Relaxed point defects in Ba2FeO4 (I4/mmm)

Each is one defect in a periodic cell, named by the atoms that it adds and removes. Nearby atoms may have rearranged, and its site needn't be the most stable one. Unless it was free, the lattice is the bulk crystal's, which may come from another functional.

One O vacancy (Ba18Fe9O35, net moment 38 μB), relaxed in r2SCAN+U:
62
Lattice="6.0251 6.0251 6.5281 6.0251 -6.0251 6.5281 24.1005 0 13.0562" pbc="T T T"
O 6.025 2.008 4.636
O 6.025 -2.136 4.662
Ba 8.066 -0.002 4.667
O 7.888 -2.072 6.528
Fe 6.025 -1.862 6.528
O 10.032 -0.047 6.528
O 6.025 0.079 6.528
Fe 6.025 2.008 6.528
O 8.079 2.008 6.528
Fe 10.042 2.008 6.528
O 6.025 3.938 6.528
Fe 6.025 5.878 6.528
Ba 8.091 -4.017 8.438
Ba 8.066 -0.002 8.389
Ba 12.05 -0.012 8.385
Ba 8.066 4.019 8.389
O 10.01 -2.021 8.494
O 10.05 2.008 8.467
O 16.075 -4.017 11.117
O 16.035 0.013 11.09
O 20.115 0.013 11.09
Ba 14.116 2.008 11.146
O 16.035 4.004 11.09
Ba 14.091 -2.006 11.195
Ba 18.075 -1.996 11.2
O 12.05 0.128 11.191
Ba 18.075 2.008 11.188
O 18.075 -4.017 13.056
Fe 20.084 -4.017 13.056
O 16.057 -1.961 13.056
O 20.094 -1.961 13.056
Fe 16.092 0.015 13.056
O 18.075 0.03 13.056
Fe 20.058 0.015 13.056
O 13.913 0.063 13.056
O 22.237 0.063 13.056
O 16.038 2.008 13.056
O 20.113 2.008 13.056
Fe 16.092 4.002 13.056
O 18.075 3.987 13.056
Fe 20.058 4.002 13.056
Ba 18.075 -1.996 14.913
Ba 22.06 -2.006 14.917
O 24.1 0.128 14.922
Ba 18.075 2.008 14.924
O 20.075 -4.017 14.995
O 16.035 0.013 15.022
O 20.115 0.013 15.022
Ba 22.035 2.008 14.966
O 20.115 4.004 15.022
O 26.14 -2.021 17.618
O 26.101 2.008 17.645
Ba 28.06 -4.017 17.674
Ba 24.1 -0.012 17.728
Ba 28.085 -0.002 17.723
Ba 28.085 4.019 17.723
O 28.262 -2.072 19.584
O 26.119 -0.047 19.584
O 28.072 2.008 19.584
O 30.126 -2.136 21.45
Ba 28.085 -0.002 21.445
O 30.126 2.008 21.477
